Relaxed structures: C2/m Ni3Sn4(001) on F-43m ZnSe(100)

4 cells of Ni3Sn4(001) on 6 of ZnSe(100), with [010] along [01-1]; the film is strained by −1.2% and −1.3% in the plane and +1.3% along its normal. The learned potential PET-MAD placed the film on the substrate, for up to three pairs of terminations. DFT then relaxed up to 6 Å on each side of the interface, with the rest of the substrate held and the rest of the film rigid, and the same atoms of each slab alone.

The interface (36 Ni, 42 Se, 48 Sn and 42 Zn atoms), relaxed in r2SCAN+rVV10:
168
Lattice="0 7.9828 0 -11.9743 -3.9914 0 0 0 48" pbc="T T F"
Zn -9.984 -1.989 7.453
Zn -5.993 2.002 7.453
Zn -2.001 5.994 7.453
Se -7.745 -1.995 7.572
Se -11.737 1.996 7.572
Se -8.229 1.996 7.577
Se -3.754 1.996 7.572
Se -0.247 1.997 7.577
Se -4.238 5.988 7.577
Zn -7.986 -0.001 9.039
Zn -3.996 0.002 9.04
Zn -0.004 -0.001 9.039
Zn -7.988 3.993 9.04
Zn -3.995 3.991 9.039
Zn -0.005 3.993 9.04
Se -9.983 -0.011 10.468
Se -5.991 0.011 10.469
Se -2.001 -0.011 10.468
Se -9.983 4.002 10.469
Se -5.992 3.98 10.468
Se -2 4.002 10.469
Zn -9.979 -1.996 11.88
Zn -5.987 -1.996 11.88
Zn -9.979 1.996 11.88
Zn -5.987 1.996 11.88
Zn -1.996 1.996 11.88
Zn -1.996 5.987 11.88
Se -7.983 -1.996 13.291
Se -7.983 1.996 13.291
Se -3.991 1.996 13.291
Se 0 1.996 13.291
Se -3.991 5.987 13.291
Se 0 5.987 13.291
Zn -7.983 0 14.702
Zn -3.991 0 14.702
Zn 0 0 14.702
Zn -7.983 3.991 14.702
Zn -3.991 3.991 14.702
Zn 0 3.991 14.702
Se -9.979 0 16.114
Se -5.987 0 16.114
Se -1.996 0 16.114
Se -9.979 3.991 16.114
Se -5.987 3.991 16.114
Se -1.996 3.991 16.114
Zn -9.979 -1.996 17.525
Zn -5.987 -1.996 17.525
Zn -9.979 1.996 17.525
Zn -5.987 1.996 17.525
Zn -1.996 1.996 17.525
Zn -1.996 5.987 17.525
Se -7.983 -1.996 18.936
Se -7.983 1.996 18.936
Se -3.991 1.996 18.936
Se 0 1.996 18.936
Se -3.991 5.987 18.936
Se 0 5.987 18.936
Zn -11.951 0 20.329
Zn -7.989 0 20.338
Zn -3.993 0 20.342
Zn -7.994 3.991 20.345
Zn -11.96 3.992 20.364
Zn -4.038 3.991 20.351
Se -9.97 0 21.747
Se -1.997 3.989 21.697
Se -5.995 0.002 21.76
Se -2.011 -0.001 21.754
Se -9.959 3.993 21.774
Se -6.025 3.991 21.796
Zn -1.903 2.042 23.132
Zn -1.907 5.937 23.129
Zn -10.023 -1.975 23.186
Zn -6.034 -1.967 23.199
Zn -10.024 1.978 23.183
Zn -6.036 1.969 23.201
Se -3.993 2.14 24.535
Se -3.995 5.827 24.53
Se 0 1.844 24.577
Se -0.002 6.138 24.573
Se -8.012 -1.767 24.65
Se -8.015 1.783 24.651
Zn -3.108 -0.009 25.253
Zn -7.976 3.999 25.466
Zn -0.168 3.993 25.681
Ni -8.159 -2.026 27.125
Ni -8.153 2.032 27.125
Sn -9.83 0.002 27.198
Sn -3.676 2.038 27.312
Sn -10.019 3.99 27.295
Sn -3.67 5.962 27.311
Ni -2.01 4 27.424
Ni -2.195 0.011 27.456
Sn -6.578 -0.001 27.734
Sn -0.566 1.921 27.803
Sn -6.504 3.992 27.848
Sn -0.561 6.076 27.796
Ni -10.245 -1.998 28.832
Ni -4.313 0.007 28.811
Ni -10.242 1.999 28.833
Ni -4.205 4 28.804
Sn -7.9 -1.994 29.719
Sn -7.899 1.996 29.718
Sn -1.946 0.003 29.92
Sn -1.891 3.999 29.898
Sn -10.635 -0.002 30.377
Sn -4.725 1.992 30.397
Sn -10.632 3.993 30.423
Sn -4.725 6.001 30.397
Ni -6.406 0.001 30.502
Ni -6.38 3.993 30.518
Ni -0.342 1.996 30.562
Ni -0.337 5.992 30.562
Ni -6.73 -2.003 32.206
Ni -0.743 -0.007 32.206
Ni -6.73 1.989 32.206
Ni -0.743 3.984 32.206
Sn -8.439 -0.005 32.323
Sn -2.452 1.991 32.323
Sn -8.439 3.986 32.323
Sn -2.452 5.982 32.323
Sn -11.191 -1.996 32.962
Sn -5.204 -0.001 32.962
Sn -11.191 1.995 32.962
Sn -5.204 3.991 32.962
Ni -8.884 -1.985 33.916
Ni -2.897 0.011 33.916
Ni -8.884 2.006 33.916
Ni -2.897 4.002 33.916
Sn -6.579 -1.967 34.867
Sn -0.591 0.029 34.867
Sn -6.579 2.025 34.867
Sn -0.591 4.02 34.867
Sn -9.33 0.032 35.507
Sn -3.343 2.028 35.507
Sn -9.33 4.023 35.507
Sn -3.343 6.019 35.507
Ni -11.039 -1.962 35.622
Ni -5.052 0.034 35.622
Ni -11.039 2.03 35.622
Ni -5.052 4.026 35.622
Ni -11.41 0.032 37.275
Ni -5.422 2.027 37.275
Ni -11.41 4.023 37.275
Ni -5.422 6.019 37.275
Sn -7.099 0.029 37.438
Sn -1.112 2.025 37.438
Sn -7.099 4.021 37.438
Sn -1.112 6.016 37.438
Sn -9.869 -1.964 37.973
Sn -3.882 0.032 37.973
Sn -9.869 2.028 37.973
Sn -3.882 4.023 37.973
Ni -7.524 -1.968 38.991
Ni -1.537 0.028 38.991
Ni -7.524 2.024 38.991
Ni -1.537 4.02 38.991
Sn -11.238 0.03 40.066
Sn -5.251 2.026 40.066
Sn -11.238 4.022 40.066
Sn -5.251 6.017 40.066
Ni -9.656 -1.968 40.434
Ni -3.669 0.028 40.434
Ni -9.656 2.024 40.434
Ni -3.669 4.019 40.434
Sn -8.044 0.03 40.555
Sn -2.056 2.026 40.555
Sn -8.044 4.021 40.555
Sn -2.056 6.017 40.555

The strained slab of C2/m Ni3Sn4(001) alone (36 Ni and 48 Sn atoms), relaxed in r2SCAN+rVV10:
84
Lattice="0 7.9828 0 -11.9743 -3.9914 0 0 0 26.88" pbc="T T F"
Sn -9.783 0.009 6.8
Sn -3.797 2.005 6.8
Sn -9.783 4.001 6.8
Sn -3.798 5.996 6.8
Ni -8.162 -1.987 6.919
Ni -2.176 0.009 6.92
Ni -8.162 2.005 6.919
Ni -2.175 4 6.92
Sn -6.569 0.001 7.304
Sn -0.582 1.996 7.304
Sn -6.568 3.992 7.304
Sn -0.582 5.988 7.304
Ni -10.268 -1.989 8.368
Ni -4.281 0.007 8.369
Ni -10.268 2.003 8.368
Ni -4.281 3.999 8.369
Sn -7.933 -1.991 9.372
Sn -1.946 0.004 9.372
Sn -7.933 2 9.372
Sn -1.946 3.996 9.372
Sn -10.699 0.006 9.907
Sn -4.712 2.002 9.907
Sn -10.699 3.997 9.907
Sn -4.712 5.993 9.907
Ni -6.384 0.005 10.056
Ni -0.397 2.001 10.056
Ni -6.384 3.996 10.056
Ni -0.397 5.992 10.056
Ni -6.769 -1.997 11.731
Ni -0.782 -0.001 11.731
Ni -6.769 1.995 11.731
Ni -0.782 3.99 11.731
Sn -8.478 0.001 11.848
Sn -2.491 1.996 11.848
Sn -8.478 3.992 11.848
Sn -2.491 5.988 11.848
Sn -11.23 -1.991 12.487
Sn -5.243 0.005 12.487
Sn -11.23 2.001 12.487
Sn -5.243 3.997 12.487
Ni -8.923 -1.979 13.441
Ni -2.936 0.016 13.441
Ni -8.923 2.012 13.441
Ni -2.936 4.008 13.441
Sn -6.618 -1.961 14.392
Sn -0.63 0.035 14.392
Sn -6.618 2.03 14.392
Sn -0.63 4.026 14.392
Sn -9.369 0.038 15.032
Sn -3.382 2.033 15.032
Sn -9.369 4.029 15.032
Sn -3.382 6.025 15.032
Ni -11.078 -1.956 15.147
Ni -5.091 0.04 15.147
Ni -11.078 2.036 15.147
Ni -5.091 4.031 15.147
Ni -11.449 0.037 16.8
Ni -5.461 2.033 16.8
Ni -11.449 4.029 16.8
Ni -5.461 6.025 16.8
Sn -7.139 0.035 16.963
Sn -1.151 2.031 16.963
Sn -7.139 4.027 16.963
Sn -1.151 6.022 16.963
Sn -9.908 -1.958 17.498
Sn -3.921 0.038 17.498
Sn -9.908 2.033 17.498
Sn -3.921 4.029 17.498
Ni -7.563 -1.962 18.516
Ni -1.576 0.034 18.516
Ni -7.563 2.03 18.516
Ni -1.576 4.025 18.516
Sn -11.277 0.036 19.591
Sn -5.29 2.032 19.591
Sn -11.277 4.027 19.591
Sn -5.29 6.023 19.591
Ni -9.695 -1.962 19.959
Ni -3.708 0.034 19.959
Ni -9.695 2.03 19.959
Ni -3.708 4.025 19.959
Sn -8.083 0.036 20.08
Sn -2.095 2.031 20.08
Sn -8.083 4.027 20.08
Sn -2.095 6.023 20.08

The interface (36 Ni, 42 Se, 48 Sn and 42 Zn atoms), relaxed in r2SCAN+rVV10:
168
Lattice="0 7.9828 0 -11.9743 -3.9914 0 0 0 48" pbc="T T F"
Se -7.993 1.993 6.639
Se -0.01 1.993 6.639
Se -4.001 5.985 6.639
Zn -3.992 -0.492 8.362
Zn -7.986 0.492 8.365
Zn -0.003 0.492 8.365
Zn -7.983 3.499 8.362
Zn -0.001 3.499 8.362
Zn -3.995 4.484 8.365
Se -9.984 0.002 9.686
Se -5.989 0.002 9.683
Se -2.001 0.002 9.686
Se -9.98 3.993 9.683
Se -5.992 3.994 9.686
Se -1.997 3.993 9.683
Zn -9.957 -1.994 11.113
Zn -6.007 -1.992 11.114
Zn -9.999 1.999 11.114
Zn -5.965 1.998 11.113
Zn -2.016 1.999 11.114
Zn -1.974 5.989 11.113
Se -7.983 -1.996 12.519
Se -7.983 1.996 12.519
Se -3.991 1.996 12.519
Se 0 1.996 12.519
Se -3.991 5.987 12.519
Se 0 5.987 12.519
Zn -7.983 0 13.93
Zn -3.991 0 13.93
Zn 0 0 13.93
Zn -7.983 3.991 13.93
Zn -3.991 3.991 13.93
Zn 0 3.991 13.93
Se -9.979 0 15.342
Se -5.987 0 15.342
Se -1.996 0 15.342
Se -9.979 3.991 15.342
Se -5.987 3.991 15.342
Se -1.996 3.991 15.342
Zn -9.979 -1.996 16.753
Zn -5.987 -1.996 16.753
Zn -9.979 1.996 16.753
Zn -5.987 1.996 16.753
Zn -1.996 1.996 16.753
Zn -1.996 5.987 16.753
Se -7.983 -1.996 18.164
Se -7.983 1.996 18.164
Se -3.991 1.996 18.164
Se 0 1.996 18.164
Se -3.991 5.987 18.164
Se 0 5.987 18.164
Zn -7.983 0 19.575
Zn -3.991 0 19.575
Zn 0 0 19.575
Zn -7.983 3.991 19.575
Zn -3.991 3.991 19.575
Zn 0 3.991 19.575
Se -9.982 -0.031 20.923
Se -2.01 0.018 21.028
Se -5.958 0.052 20.986
Se -9.977 3.937 20.956
Se -5.976 4.015 21.047
Se -2.028 3.994 20.987
Zn -10.127 -2.034 22.288
Zn -9.796 1.934 22.343
Zn -5.894 -1.917 22.426
Zn -2.088 2.033 22.442
Zn -2.187 5.977 22.428
Zn -5.873 2.004 22.48
Se -11.939 1.775 23.498
Se -8.093 -1.832 23.568
Se -7.881 1.79 23.886
Se -0.056 2.043 23.867
Se -3.941 2.125 24.025
Se -4.048 6.17 24.032
Zn -11.832 3.811 24.649
Zn -8.175 4.054 24.585
Zn -11.405 0.082 25.339
Zn -8.91 -0.246 25.483
Zn -3.804 4.158 25.532
Zn -3.569 0.267 25.703
Se -9.941 3.518 26.087
Se -1.541 5.065 26.276
Se -6.99 -1.49 26.63
Sn -4.675 2.744 27.883
Sn -10.534 0.746 28.022
Ni -3.035 0.742 28.011
Ni -2.993 4.702 28.015
Ni -8.764 -1.172 28.113
Sn -4.579 -1.223 28.087
Ni -8.989 2.746 28.162
Sn -10.446 -3.127 28.281
Sn -7.331 0.934 28.648
Sn -1.427 2.652 28.596
Sn -1.36 6.9 28.558
Sn -7.302 4.561 28.697
Ni -11.061 -1.149 29.607
Ni -11.106 2.782 29.647
Ni -5.007 4.731 29.643
Ni -5.078 0.802 29.656
Sn -8.695 -1.174 30.64
Sn -2.767 0.798 30.627
Sn -2.688 4.751 30.567
Sn -8.796 2.736 30.704
Sn -5.494 -1.225 31.201
Sn -11.516 0.788 31.232
Sn -5.489 2.78 31.218
Sn -11.521 -3.211 31.257
Ni -1.19 2.769 31.346
Ni -1.222 6.763 31.339
Ni -7.163 0.786 31.376
Ni -7.188 4.776 31.359
Ni -7.573 -1.225 33.024
Ni -1.586 0.771 33.024
Ni -7.573 2.767 33.024
Ni -1.586 4.762 33.024
Sn -9.282 0.773 33.142
Sn -3.295 2.769 33.142
Sn -9.282 4.764 33.142
Sn -3.295 6.76 33.142
Sn -6.047 0.777 33.781
Sn -0.06 2.773 33.781
Sn -6.047 4.769 33.781
Sn -0.06 6.764 33.781
Ni -9.727 -1.207 34.735
Ni -3.74 0.789 34.735
Ni -9.727 2.784 34.735
Ni -3.74 4.78 34.735
Sn -7.421 -1.189 35.686
Sn -1.434 0.807 35.686
Sn -7.421 2.803 35.686
Sn -1.434 4.798 35.686
Sn -10.173 -3.182 36.326
Sn -4.186 -1.186 36.326
Sn -10.173 0.81 36.326
Sn -4.186 2.805 36.326
Ni -11.882 -1.183 36.441
Ni -5.895 0.812 36.441
Ni -11.882 2.808 36.441
Ni -5.895 4.804 36.441
Ni -6.265 -1.186 38.094
Ni -0.278 0.81 38.094
Ni -6.265 2.805 38.094
Ni -0.278 4.801 38.094
Sn -7.942 0.807 38.257
Sn -1.955 2.803 38.257
Sn -7.942 4.799 38.257
Sn -1.955 6.795 38.257
Sn -10.712 -1.186 38.792
Sn -4.724 0.81 38.792
Sn -10.712 2.806 38.792
Sn -4.724 4.801 38.792
Ni -8.367 -1.19 39.81
Ni -2.38 0.806 39.81
Ni -8.367 2.802 39.81
Ni -2.38 4.798 39.81
Sn -6.094 -1.187 40.885
Sn -0.107 0.808 40.885
Sn -6.094 2.804 40.885
Sn -0.107 4.8 40.885
Ni -10.499 -1.19 41.253
Ni -4.512 0.806 41.253
Ni -10.499 2.802 41.253
Ni -4.512 4.797 41.253
Sn -8.886 0.808 41.374
Sn -2.899 2.804 41.374
Sn -8.886 4.799 41.374
Sn -2.899 6.795 41.374
